Relaxed point defects in Ag3Ga2As3O12 (Ia-3d)

Each is one defect in a periodic cell, named by the atoms that it adds and removes. Nearby atoms may have rearranged, and its site needn't be the most stable one. Unless it was free, the lattice is the bulk crystal's, which may come from another functional.

O in place of one As atom (Ag12As11Ga8O49, charge -5), loosely relaxed in r2SCAN:
80
Lattice="6.1713 6.1713 -6.1713 6.1713 6.1713 6.1713 6.1713 -6.1713 -6.1713" pbc="T T T"
O 11.842 0.522 -10.444
As 10.76 -0.027 -9.234
O 13.563 2.414 -8.891
O 9.677 1.184 -8.733
As 12.332 2.972 -7.823
O 8.673 3.589 -7.425
O 12.981 4.259 -6.991
O 6.75 -4.353 -6.665
O 8.086 -0.523 -6.749
O 11.757 1.793 -6.725
As 9.29 -1.533 -6.174
Ag 9.144 1.538 -6.234
As 9.256 4.603 -6.167
Ga 12.381 6.107 -6.167
Ga 6.217 0.04 -6.12
Ag 15.36 4.573 -6.125
Ga 6.19 6.148 -6.118
O 10.474 -0.426 -5.614
O 8.019 5.659 -5.613
O 14.297 6.573 -5.573
O 6.798 1.851 -5.331
O 9.716 3.514 -4.954
O 8.619 -2.484 -4.948
O 14.88 2.549 -4.907
Ag 6.159 -3.087 -4.663
Ag 12.314 3.008 -4.701
O 12.177 5.164 -4.672
As 6.126 3.129 -4.507
O 6.69 -0.585 -4.309
O 12.853 0.582 -4.291
O 9.771 7.716 -3.94
O 8.776 1.27 -3.627
O 15.923 4.898 -3.625
O 11.206 7.608 -3.64
O 13.557 8.674 -3.626
O 4.882 2.519 -3.498
O 7.32 3.768 -3.494
Ga 9.242 -3 -3.116
Ag 4.639 -0.056 -3.085
As 7.718 0.043 -3.087
Ag 10.804 0.067 -3.059
Ga 3.082 3.081 -3.051
Ag 13.17 6.086 -3.054
Ag 8.087 6.22 -3.071
Ga 15.34 9.183 -3.12
Ga 9.258 3.179 -3.012
O 4.88 -2.647 -2.659
O 11.144 2.466 -2.553
O 8.761 -1.186 -2.529
O 2.586 1.188 -2.51
O 13.633 3.592 -2.519
O 9.549 4.776 -2.289
O 6.637 0.536 -1.879
O 5.632 5.607 -1.828
As 12.352 3.082 -1.531
Ag 6.381 3.254 -1.47
O 12.261 7.1 -1.453
Ag 12.257 9.264 -1.496
O 8.688 2.335 -1.25
O 3.703 3.556 -1.193
O 9.711 8.746 -1.229
O 4.296 -0.562 -0.629
O 10.567 0.442 -0.527
O 11.839 4.298 -0.461
O 7.957 6.69 -0.5
Ag 3.156 1.531 -0.057
Ag 9.158 4.558 -0.101
As 9.303 1.463 0.039
As 9.251 7.672 0.012
Ga 6.162 6.054 0.051
O 5.766 1.867 0.206
O 11.747 10.474 0.53
O 10.456 6.652 0.633
O 6.609 4.259 0.68
O 9.848 2.58 1.217
As 5.95 2.86 1.659
O 8.772 4.916 2.509
O 4.84 3.906 2.57
As 7.715 6.125 3.093
O 6.697 5.555 4.342

O in place of one As atom (Ag12As11Ga8O49, charge -7), loosely relaxed in r2SCAN:
80
Lattice="6.1713 6.1713 -6.1713 6.1713 6.1713 6.1713 6.1713 -6.1713 -6.1713" pbc="T T T"
O 11.824 0.541 -10.446
As 10.757 0.056 -9.203
Ga 9.275 3.169 -9.12
O 13.542 2.36 -8.934
O 9.759 1.297 -8.615
O 11.802 -0.513 -7.968
As 12.408 2.995 -7.819
O 8.892 3.755 -7.267
O 13.168 4.234 -7.017
O 8.174 -0.334 -6.659
O 11.796 1.844 -6.717
Ag 15.556 4.642 -6.485
As 9.338 -1.436 -6.152
Ga 18.419 6.088 -6.208
Ga 6.307 0.152 -6.117
Ag 9.274 1.704 -6.145
Ga 12.461 5.961 -6.141
As 9.388 4.886 -5.892
O 7.839 5.575 -5.71
O 10.564 -0.423 -5.495
O 14.249 6.558 -5.504
O 6.896 1.915 -5.316
O 14.989 2.787 -5.137
O 8.618 -2.47 -5.027
O 9.714 3.589 -4.791
Ag 6.135 -3.156 -4.698
O 12.253 4.91 -4.713
Ag 12.415 2.76 -4.591
As 6.191 3.169 -4.468
O 9.146 7.47 -4.47
O 9.953 6.211 -4.414
O 6.685 -0.516 -4.304
O 15.871 5.039 -3.618
O 13.632 8.71 -3.586
O 8.804 1.282 -3.525
O 4.947 2.594 -3.455
O 7.36 3.763 -3.395
Ga 15.439 3.238 -3.193
Ag 4.644 0.031 -3.067
As 7.779 -0.005 -3.082
Ag 10.833 0.151 -3.101
Ag 12.066 6.031 -3.054
Ga 9.268 3.286 -2.885
Ag 7.883 6.098 -2.904
O 5.015 -2.566 -2.663
O 8.816 -1.298 -2.699
O 11.126 2.586 -2.488
O 13.663 3.731 -2.473
O 9.538 4.839 -2.033
O 6.74 0.486 -1.826
Ag 6.161 2.978 -1.464
As 12.398 3.161 -1.515
O 12.191 7.211 -1.453
O 9.74 8.587 -1.486
Ag 12.424 9.34 -1.446
O 3.771 3.758 -1.221
O 8.565 2.443 -1.117
O 4.461 -0.539 -0.697
O 12.915 1.816 -0.577
O 10.461 0.567 -0.485
Ag 3.166 1.575 -0.525
O 7.978 6.752 -0.482
O 11.952 4.38 -0.405
As 9.301 7.741 -0.071
As 9.204 1.52 0.135
Ag 9.342 4.626 0.127
Ga 6.231 6.128 0.108
O 5.72 1.704 0.516
O 6.661 4.237 0.516
O 10.518 6.814 0.645
O 11.627 10.481 0.705
O 9.851 2.529 1.337
As 6.189 2.954 1.565
O 6.798 6.622 1.925
O 8.904 4.862 2.39
O 4.849 3.448 2.474
Ga 3.044 2.876 2.84
As 7.831 6.078 3.318
O 8.918 7.622 3.387
O 6.084 5.324 4.436

O in place of one As atom (Ag12As11Ga8O49, charge -2, atomic moments summing to 0.9 μB), loosely relaxed in r2SCAN:
80
Lattice="6.1713 6.1713 -6.1713 6.1713 6.1713 6.1713 6.1713 -6.1713 -6.1713" pbc="T T T"
O 11.671 0.557 -10.526
As 10.666 -0.005 -9.258
O 13.534 2.436 -8.86
O 9.616 1.223 -8.728
O 11.722 -0.546 -8.028
As 12.337 3.014 -7.79
O 8.722 3.576 -7.423
O 13.005 4.256 -6.884
O 6.691 -4.296 -6.683
O 8.145 -0.584 -6.692
O 11.731 1.831 -6.701
Ga 6.271 0.092 -6.215
Ag 9.23 1.508 -6.158
As 9.267 4.626 -6.189
Ag 15.4 4.65 -6.166
As 9.341 -1.629 -6.14
Ga 12.434 6.079 -6.148
O 7.997 5.666 -5.699
O 10.542 -0.558 -5.546
O 6.836 1.908 -5.467
O 8.752 -2.699 -4.937
O 14.894 2.568 -4.914
O 9.759 3.592 -4.931
Ag 6.209 -2.999 -4.679
Ag 12.355 3.104 -4.686
As 6.165 3.148 -4.564
O 12.27 5.303 -4.523
O 6.704 -0.53 -4.345
O 12.845 0.591 -4.311
O 8.785 1.271 -3.574
O 15.801 4.926 -3.615
O 9.621 7.188 -3.621
O 4.922 2.563 -3.546
O 7.358 3.739 -3.501
Ag 7.532 6.227 -3.246
Ag 4.667 0.001 -3.103
As 7.754 -0.004 -3.092
Ag 10.804 0.004 -3.107
Ga 3.082 3.066 -3.057
Ga 9.254 3.23 -3.072
Ag 13.549 6.172 -3.125
Ga 9.278 9.085 -3.082
O 10.268 6.216 -2.678
O 4.921 -2.581 -2.643
O 8.792 -1.274 -2.626
O 11.093 2.651 -2.606
O 2.601 1.205 -2.493
O 13.631 3.605 -2.538
O 9.353 5.105 -2.396
O 6.704 0.521 -1.84
O 12.39 7.081 -1.658
As 12.34 3.143 -1.554
Ag 6.207 3.026 -1.514
Ag 12.362 9.264 -1.501
O 8.711 2.635 -1.241
O 3.727 3.5 -1.204
O 9.765 8.802 -1.217
O 10.528 0.544 -0.657
O 4.354 -0.554 -0.586
O 11.804 4.398 -0.541
O 7.981 6.729 -0.534
Ga 12.315 0.017 -0.032
As 9.327 1.6 -0.035
Ag 9.276 4.683 -0.007
Ga 6.163 6.161 -0.009
As 9.265 7.714 -0.003
Ag 3.168 1.468 0.096
O 8.144 0.542 0.537
O 5.657 1.8 0.501
O 6.716 4.315 0.505
O 10.529 6.717 0.54
O 11.752 10.513 0.518
O 9.891 2.652 1.192
As 6.178 3.043 1.537
O 7.469 2.566 2.514
O 8.778 4.963 2.508
O 4.937 3.543 2.591
Ga 9.255 3.085 3.053
As 7.72 6.174 3.081
O 6.659 5.583 4.289

O in place of one As atom (Ag12As11Ga8O49, charge -4, atomic moments summing to 0.9 μB), loosely relaxed in r2SCAN:
80
Lattice="6.1713 6.1713 -6.1713 6.1713 6.1713 6.1713 6.1713 -6.1713 -6.1713" pbc="T T T"
O 11.858 0.511 -10.442
As 10.772 -0.026 -9.233
O 13.555 2.447 -8.859
O 9.682 1.185 -8.733
As 12.327 2.992 -7.789
O 8.681 3.591 -7.414
O 12.96 4.258 -6.895
O 8.084 -0.52 -6.794
O 6.742 -4.358 -6.664
O 11.756 1.814 -6.688
As 9.284 -1.534 -6.191
Ga 6.21 0.024 -6.152
Ag 9.16 1.542 -6.216
As 9.257 4.605 -6.152
Ag 15.373 4.571 -6.151
Ga 6.186 6.141 -6.122
Ga 12.377 6.125 -6.139
O 10.461 -0.429 -5.62
O 8.015 5.653 -5.614
O 14.293 6.57 -5.52
O 6.778 1.85 -5.422
O 8.616 -2.48 -4.962
O 14.882 2.551 -4.916
O 9.738 3.524 -4.939
Ag 6.155 -3.086 -4.653
Ag 12.315 3.056 -4.679
O 12.201 5.231 -4.564
As 6.118 3.11 -4.544
O 6.689 -0.569 -4.329
O 12.847 0.588 -4.285
O 9.766 7.712 -3.945
O 11.199 7.595 -3.68
O 8.754 1.27 -3.631
O 15.92 4.904 -3.622
O 13.542 8.698 -3.6
O 4.882 2.502 -3.529
O 7.311 3.736 -3.527
Ga 9.24 -3 -3.118
Ag 4.635 -0.053 -3.084
As 7.707 0.037 -3.089
Ag 10.791 0.058 -3.055
Ga 3.086 3.068 -3.06
Ag 13.347 6.112 -3.062
Ag 8.076 6.213 -3.076
Ga 15.346 9.2 -3.11
Ga 9.244 3.163 -3.002
O 4.887 -2.628 -2.634
O 11.142 2.465 -2.566
O 8.741 -1.196 -2.526
O 2.586 1.182 -2.51
O 13.622 3.575 -2.54
O 9.523 4.761 -2.28
O 6.631 0.509 -1.869
O 5.639 5.623 -1.821
As 12.347 3.067 -1.533
Ag 6.377 3.263 -1.488
O 12.267 7.04 -1.545
Ag 12.279 9.233 -1.508
O 8.676 2.316 -1.234
O 3.698 3.558 -1.211
O 9.731 8.734 -1.239
O 4.315 -0.561 -0.581
O 10.554 0.437 -0.51
O 11.844 4.294 -0.476
O 7.953 6.695 -0.5
Ag 3.143 1.535 -0.061
Ag 9.14 4.551 -0.097
As 9.25 7.671 0.003
As 9.296 1.461 0.059
Ga 6.156 6.068 0.058
O 5.788 1.878 0.196
O 11.743 10.461 0.5
O 10.47 6.65 0.595
O 6.6 4.268 0.68
O 9.842 2.578 1.236
As 5.948 2.877 1.65
O 8.771 4.924 2.509
O 4.84 3.897 2.587
As 7.709 6.127 3.093
O 6.692 5.555 4.339

Ag in place of one O atom (Ag13As12Ga8O47, charge +1), loosely relaxed in r2SCAN:
80
Lattice="6.1713 6.1713 -6.1713 6.1713 6.1713 6.1713 6.1713 -6.1713 -6.1713" pbc="T T T"
O 11.799 0.543 -10.554
As 10.736 -0.041 -9.364
Ga 15.364 3.055 -9.245
O 9.76 1.195 -8.718
O 13.542 2.459 -8.736
As 12.312 3.059 -7.72
O 8.723 3.515 -7.368
O 8.031 -0.516 -6.75
O 11.774 1.812 -6.657
O 12.856 4.35 -6.749
O 6.708 -4.349 -6.638
As 9.252 -1.564 -6.178
Ag 9.233 1.525 -6.153
As 9.293 4.6 -6.171
Ga 6.197 6.119 -6.178
Ag 15.461 4.592 -6.146
O 6.745 1.812 -5.682
O 14.156 6.661 -5.669
O 10.508 -0.513 -5.642
O 8.045 5.608 -5.584
O 8.677 -2.583 -4.938
O 9.914 3.58 -4.942
Ag 6.136 -3.099 -4.621
As 6.199 3.042 -4.633
Ag 13.073 3.968 -4.573
Ag 12.251 1.47 -4.419
O 11.769 5.808 -4.376
O 6.702 -0.575 -4.338
O 15.859 4.868 -3.67
O 8.88 1.158 -3.625
O 4.989 2.477 -3.575
O 7.458 3.577 -3.611
O 9.681 7.414 -3.609
O 13.548 8.699 -3.603
Ag 7.696 6.12 -3.161
Ag 4.647 -0.082 -3.14
As 7.736 -0.01 -3.106
Ga 9.311 3.073 -3.126
As 10.758 6.204 -3.07
Ga 3.189 2.967 -2.987
Ag 13.867 6.258 -3.05
Ag 10.808 -0.264 -2.918
O 11.19 2.552 -2.663
O 4.918 -2.58 -2.599
O 8.704 -1.286 -2.499
O 13.671 3.579 -2.471
O 9.769 4.931 -2.526
O 2.704 1.184 -2.365
O 5.66 5.521 -2.019
O 6.685 0.607 -1.911
O 11.839 6.734 -1.858
Ag 6.283 3.097 -1.555
As 12.36 3.054 -1.513
Ag 12.356 9.257 -1.533
O 8.755 2.592 -1.267
O 3.735 3.593 -1.205
O 9.756 8.748 -1.191
O 4.316 -0.506 -0.6
O 10.476 0.471 -0.577
O 11.778 4.301 -0.513
O 7.979 6.61 -0.521
Ga 6.093 6.034 -0.282
Ga 6.118 0.104 -0.097
Ag 3.053 1.522 0.041
As 9.248 1.524 -0.027
Ga 12.35 6.145 -0.012
As 9.244 7.642 0.004
Ag 9.259 4.585 0.055
O 5.606 1.952 0.415
O 10.498 6.615 0.521
O 11.774 10.454 0.532
O 6.744 4.421 0.598
O 9.786 2.539 1.234
O 8.698 8.58 1.325
As 6.149 3.115 1.542
O 4.899 3.603 2.595
O 8.794 4.938 2.616
Ga 9.224 3.094 3.088
As 7.724 6.223 3.111
O 6.692 5.561 4.379

Ag in place of one Ga atom (Ag13As12Ga7O48, charge -2), relaxed in r2SCAN:
80
Lattice="6.1713 6.1713 -6.1713 6.1713 6.1713 6.1713 6.1713 -6.1713 -6.1713" pbc="T T T"
O 11.732 0.705 -10.243
O 9.755 -1.238 -9.733
As 10.719 0.03 -9.115
O 13.605 2.513 -8.787
O 9.601 1.229 -8.587
As 12.373 3.072 -7.761
O 8.791 3.58 -7.409
O 6.878 -4.048 -6.765
O 8.002 -0.583 -6.74
O 11.778 1.834 -6.748
O 12.947 4.293 -6.709
Ga 6.173 0 -6.172
As 9.245 -1.59 -6.146
Ag 9.224 1.489 -6.149
As 9.411 4.547 -6.143
Ag 15.514 4.721 -6.138
O 10.466 -0.535 -5.578
O 6.814 1.727 -5.588
O 8.288 5.568 -5.472
O 14.073 6.756 -5.531
O 14.921 2.657 -4.973
O 8.69 -2.615 -4.913
O 9.934 3.425 -4.943
Ag 6.137 -3.168 -4.721
Ag 12.37 3.052 -4.681
As 6.141 2.934 -4.551
O 12.921 0.632 -4.435
O 6.71 -0.602 -4.292
O 11.762 5.605 -4.343
O 9.727 7.432 -3.656
O 8.833 1.197 -3.591
O 7.409 3.56 -3.589
O 13.539 8.757 -3.513
O 4.944 2.412 -3.426
Ag 7.619 6.136 -3.182
Ga 3.088 -3.085 -3.088
Ag 4.686 -0.024 -3.054
As 7.764 -0.028 -3.073
Ga 3.087 3.085 -3.087
Ga 9.259 3.086 -3.088
As 10.754 6.199 -3.101
Ag 13.831 6.198 -3.119
Ag 10.898 0.035 -2.994
O 4.979 -2.583 -2.663
O 13.572 3.759 -2.747
O 11.108 2.61 -2.585
O 9.684 4.974 -2.584
O 8.789 -1.261 -2.518
O 11.807 6.775 -1.882
O 6.756 0.568 -1.831
O 5.596 5.541 -1.741
As 12.374 3.239 -1.622
Ag 6.148 3.121 -1.493
Ag 12.38 9.336 -1.452
O 9.826 8.787 -1.261
O 8.583 2.746 -1.232
O 3.594 3.513 -1.201
O 10.227 0.602 -0.703
O 4.444 -0.583 -0.642
O 11.701 4.446 -0.587
O 8.05 6.707 -0.597
Ga 6.174 0.001 -0.001
Ag 3.001 1.451 -0.033
As 9.106 1.625 -0.032
Ag 9.291 4.683 -0.028
Ga 6.172 6.172 -0.002
As 9.271 7.762 -0.028
O 5.57 1.88 0.535
O 6.738 4.34 0.573
O 10.515 6.755 0.566
O 11.636 10.22 0.593
O 9.727 2.593 1.233
As 6.144 3.101 1.586
O 8.919 4.945 2.409
O 4.911 3.659 2.612
As 7.797 6.14 2.938
Ga 3.087 3.086 3.084
O 8.758 7.409 3.561
O 6.783 5.459 4.061
Ag 6.173 6.17 6.165

Ag in place of one Ga atom (Ag13As12Ga7O48, charge -1, atomic moments summing to 1 μB), loosely relaxed in r2SCAN:
80
Lattice="6.1713 6.1713 -6.1713 6.1713 6.1713 6.1713 6.1713 -6.1713 -6.1713" pbc="T T T"
O 11.823 0.607 -10.347
As 10.759 -0.004 -9.181
O 13.595 2.506 -8.782
O 9.683 1.219 -8.653
As 12.366 3.072 -7.749
O 8.756 3.576 -7.411
O 6.866 -4.045 -6.739
O 8.007 -0.563 -6.744
O 11.78 1.836 -6.727
O 12.933 4.298 -6.702
As 9.249 -1.575 -6.159
Ga 6.173 0 -6.173
Ag 9.232 1.498 -6.171
As 9.371 4.557 -6.152
Ag 15.478 4.691 -6.164
O 10.477 -0.518 -5.604
O 6.814 1.728 -5.589
O 14.108 6.743 -5.555
O 8.219 5.584 -5.498
O 14.905 2.632 -4.958
O 8.701 -2.596 -4.917
O 9.904 3.46 -4.946
Ag 6.149 -3.118 -4.702
Ag 12.36 3.059 -4.674
As 6.147 2.935 -4.557
O 12.884 0.606 -4.386
O 6.694 -0.602 -4.294
O 11.791 5.609 -4.34
O 9.745 7.435 -3.665
O 8.822 1.193 -3.588
O 7.405 3.567 -3.585
O 15.939 4.924 -3.614
O 13.547 8.749 -3.523
O 4.941 2.416 -3.444
Ga 3.087 -3.086 -3.088
Ag 4.661 -0.035 -3.063
As 7.743 -0.029 -3.071
Ag 10.844 0.027 -3.074
Ga 3.088 3.085 -3.087
Ga 9.259 3.086 -3.088
Ag 7.672 6.145 -3.102
As 10.774 6.201 -3.104
Ag 13.856 6.206 -3.111
O 4.97 -2.577 -2.652
O 13.576 3.755 -2.731
O 2.578 1.248 -2.56
O 11.112 2.605 -2.59
O 9.695 4.979 -2.587
O 8.771 -1.263 -2.51
O 11.822 6.774 -1.88
O 6.726 0.563 -1.835
O 5.633 5.566 -1.789
As 12.371 3.236 -1.618
Ag 6.157 3.113 -1.501
Ag 12.367 9.29 -1.473
O 9.816 8.768 -1.258
O 8.612 2.713 -1.23
O 3.612 3.54 -1.216
O 10.297 0.587 -0.677
O 4.408 -0.57 -0.62
O 11.703 4.443 -0.586
O 8.04 6.689 -0.57
Ga 6.173 0 -0.002
Ag 3.037 1.481 -0.01
As 9.145 1.615 -0.024
Ag 9.285 4.673 -0.004
Ga 6.172 6.172 -0.002
As 9.267 7.747 -0.016
O 5.583 1.874 0.527
O 6.736 4.336 0.552
O 10.509 6.735 0.57
O 11.65 10.216 0.566
O 9.761 2.595 1.236
As 6.15 3.1 1.575
O 8.834 4.953 2.479
O 4.922 3.666 2.607
As 7.757 6.176 3.007
Ga 3.087 3.086 3.084
O 6.694 5.563 4.172
Ag 6.172 6.171 6.169

Ga in place of one O atom (Ag12As12Ga9O47, charge +1), loosely relaxed in r2SCAN:
80
Lattice="6.1713 6.1713 -6.1713 6.1713 6.1713 6.1713 6.1713 -6.1713 -6.1713" pbc="T T T"
O 11.888 0.574 -10.504
As 10.78 0 -9.343
O 13.586 2.471 -8.796
O 9.78 1.242 -8.735
As 12.384 3.097 -7.76
O 8.765 3.547 -7.35
O 7.977 -0.52 -6.803
O 6.774 -4.258 -6.651
O 11.789 1.859 -6.726
O 12.991 4.306 -6.712
O 10.573 5.615 -6.707
Ga 12.261 -0.035 -6.391
Ag 9.212 1.531 -6.287
As 9.173 -1.591 -6.225
Ag 15.501 4.613 -6.167
As 9.312 4.62 -6.135
O 10.417 -0.509 -5.675
O 6.787 1.851 -5.67
O 14.233 6.645 -5.617
O 8.111 5.658 -5.513
O 8.63 -2.637 -4.997
O 14.821 2.551 -4.938
O 9.842 3.568 -4.879
Ag 6.119 -3.031 -4.652
As 6.203 3.096 -4.652
Ag 12.393 3.099 -4.686
O 6.758 -0.525 -4.364
O 11.877 5.604 -4.321
Ga 10.939 0.992 -4.113
O 4.953 2.54 -3.652
O 15.918 4.927 -3.71
O 9.76 7.36 -3.722
O 8.909 1.237 -3.597
O 7.402 3.634 -3.557
Ga 9.213 9.154 -3.167
Ga 3.117 -3.021 -3.08
Ag 4.718 0.024 -3.082
As 7.791 -0.004 -3.12
Ga 3.109 3.042 -3.093
Ag 7.726 6.162 -3.06
As 10.823 6.179 -3.104
Ag 13.899 6.187 -3.107
Ga 9.217 3.2 -3.01
O 13.55 3.594 -2.658
O 4.991 -2.501 -2.611
O 8.815 -1.28 -2.628
O 11.062 2.547 -2.529
O 9.772 4.989 -2.472
Ag 10.998 -0.772 -2.373
O 2.785 1.259 -2.448
O 5.644 5.545 -1.952
O 6.78 0.55 -1.873
O 11.855 6.789 -1.886
Ag 6.13 3.048 -1.571
Ag 12.425 9.233 -1.551
As 12.357 3.106 -1.538
O 3.655 3.616 -1.283
O 9.768 8.741 -1.267
O 8.664 2.632 -1.193
O 10.537 0.557 -0.498
O 11.772 4.358 -0.54
O 7.966 6.649 -0.475
Ag 3.172 1.515 -0.081
Ga 0.139 0.044 0.037
Ga 6.23 -0.015 -0.017
As 9.263 1.567 0.01
Ga 12.329 6.199 -0.037
As 9.231 7.709 -0.013
Ag 9.263 4.646 0.136
O 5.711 1.871 0.426
O 10.499 6.702 0.516
O 11.854 10.507 0.462
O 6.714 4.454 0.586
O 9.824 2.588 1.251
As 6.2 3.102 1.505
O 4.877 3.525 2.486
O 7.413 2.583 2.581
O 8.926 4.961 2.643
As 7.807 6.287 2.991
O 6.892 5.667 4.431

Ga in place of one O atom (Ag12As12Ga9O47, charge +3), loosely relaxed in r2SCAN:
80
Lattice="6.1713 6.1713 -6.1713 6.1713 6.1713 6.1713 6.1713 -6.1713 -6.1713" pbc="T T T"
O 11.769 0.589 -10.606
As 10.7 -0.022 -9.442
O 9.788 1.196 -8.677
O 11.142 3.527 -8.655
O 13.619 2.402 -8.614
As 12.372 2.99 -7.631
O 8.721 3.536 -7.39
O 7.975 -0.539 -6.805
O 6.739 -4.351 -6.661
O 11.895 1.682 -6.468
O 12.88 4.197 -6.526
As 9.139 -1.599 -6.173
Ga 6.207 -0.027 -6.166
Ag 9.174 1.538 -6.153
As 9.279 4.614 -6.184
Ag 15.443 4.625 -6.196
O 6.735 1.832 -5.665
O 8.021 5.639 -5.666
O 10.385 -0.527 -5.646
O 14.181 6.666 -5.623
O 8.612 -2.625 -4.932
Ga 13.181 1.465 -4.858
O 9.843 3.59 -4.923
Ag 6.126 -3.095 -4.582
As 6.182 3.077 -4.639
Ag 12.202 3.625 -4.459
O 6.746 -0.596 -4.331
O 11.815 5.798 -4.306
O 15.806 4.906 -3.728
O 8.839 1.185 -3.611
O 4.932 2.522 -3.61
O 7.413 3.616 -3.583
O 9.712 7.453 -3.619
O 13.551 8.744 -3.595
Ag 10.935 0.048 -3.285
Ag 7.699 6.167 -3.253
Ga 9.239 -3.072 -3.089
Ag 4.711 -0.109 -3.094
As 7.77 -0.042 -3.084
Ga 9.236 3.075 -3.078
Ga 15.416 9.23 -3.076
Ga 3.155 3.071 -2.995
As 10.754 6.236 -3.031
Ag 13.849 6.252 -3.049
O 11.137 2.52 -2.644
O 13.573 3.533 -2.616
O 8.783 -1.283 -2.496
O 9.74 4.965 -2.521
O 2.737 1.222 -2.35
O 5.665 5.484 -2.145
O 6.701 0.493 -1.86
O 11.804 6.77 -1.807
Ag 6.219 2.969 -1.577
As 12.336 3.041 -1.515
Ag 12.38 9.28 -1.537
O 8.69 2.616 -1.231
O 3.68 3.618 -1.215
O 9.875 8.747 -1.192
O 4.367 -0.532 -0.552
O 10.466 0.518 -0.648
O 11.774 4.293 -0.515
Ga 5.845 5.813 -0.387
O 7.973 6.707 -0.182
Ga 12.317 -0.024 -0.057
Ga 6.176 0.079 -0.023
Ag 3.112 1.515 0.041
As 9.248 1.536 -0.021
Ag 9.265 4.593 0.024
As 9.419 7.665 -0.002
O 5.628 1.962 0.439
O 11.766 10.484 0.509
O 6.718 4.489 0.626
O 10.551 6.589 0.614
O 9.793 2.555 1.246
O 8.688 8.627 1.292
As 6.144 3.142 1.559
O 4.896 3.695 2.577
O 8.838 4.955 2.626
As 7.815 6.225 3.166
O 6.64 5.62 4.27

Ga in place of one O atom (Ag12As12Ga9O47, charge +2, atomic moments summing to 0.8 μB), loosely relaxed in r2SCAN:
80
Lattice="6.1713 6.1713 -6.1713 6.1713 6.1713 6.1713 6.1713 -6.1713 -6.1713" pbc="T T T"
O 11.776 0.561 -10.593
As 10.708 -0.04 -9.42
Ga 9.266 3.056 -9.248
O 9.782 1.19 -8.692
O 13.634 2.464 -8.674
O 11.149 3.581 -8.744
As 12.368 3.045 -7.699
O 8.744 3.515 -7.37
O 7.954 -0.546 -6.81
O 6.731 -4.349 -6.659
O 11.844 1.76 -6.621
O 12.898 4.251 -6.595
Ga 12.003 -0.302 -6.499
As 9.123 -1.606 -6.182
Ga 6.192 -0.024 -6.157
As 9.278 4.609 -6.169
Ag 15.43 4.616 -6.174
Ag 9.19 1.53 -6.143
O 6.737 1.834 -5.661
O 10.351 -0.534 -5.635
O 8.024 5.631 -5.634
O 14.184 6.663 -5.621
O 8.614 -2.635 -4.936
Ga 13.069 1.384 -4.861
O 9.839 3.597 -4.901
Ag 6.141 -3.111 -4.61
As 6.18 3.078 -4.636
Ag 12.2 3.606 -4.495
O 6.767 -0.589 -4.331
O 11.817 5.795 -4.298
O 15.812 4.89 -3.715
O 8.846 1.208 -3.619
O 4.926 2.524 -3.614
O 7.407 3.623 -3.579
O 9.715 7.455 -3.598
O 13.56 8.723 -3.596
Ag 11.002 0.088 -3.306
Ag 7.69 6.189 -3.207
Ga 9.255 -3.056 -3.085
Ag 4.728 -0.068 -3.091
As 7.793 -0.026 -3.09
Ga 9.233 3.085 -3.065
Ga 3.129 3.036 -2.993
As 10.757 6.233 -3.025
Ag 13.85 6.227 -3.049
O 11.109 2.529 -2.607
O 13.565 3.534 -2.602
O 8.829 -1.252 -2.513
O 9.733 4.973 -2.508
O 2.783 1.205 -2.311
O 5.651 5.48 -2.096
O 6.727 0.517 -1.867
O 11.802 6.775 -1.799
Ag 6.2 2.98 -1.572
As 12.324 3.047 -1.51
Ag 12.392 9.281 -1.539
O 8.68 2.611 -1.224
O 3.67 3.616 -1.222
O 9.86 8.765 -1.172
O 10.468 0.502 -0.643
O 4.365 -0.544 -0.544
O 11.759 4.299 -0.508
O 7.963 6.713 -0.229
Ga 6.183 0.059 -0.036
As 9.254 1.528 -0.024
As 9.385 7.673 0.01
Ag 3.111 1.509 0.068
Ag 9.244 4.597 0.051
O 5.621 1.929 0.446
O 11.764 10.479 0.509
O 6.711 4.438 0.585
O 10.54 6.606 0.616
O 9.804 2.543 1.237
O 8.633 8.593 1.314
As 6.154 3.118 1.553
O 4.911 3.687 2.572
O 8.886 4.909 2.654
As 7.856 6.204 3.165
O 6.685 5.595 4.307
Ga 6.156 6.139 6.111
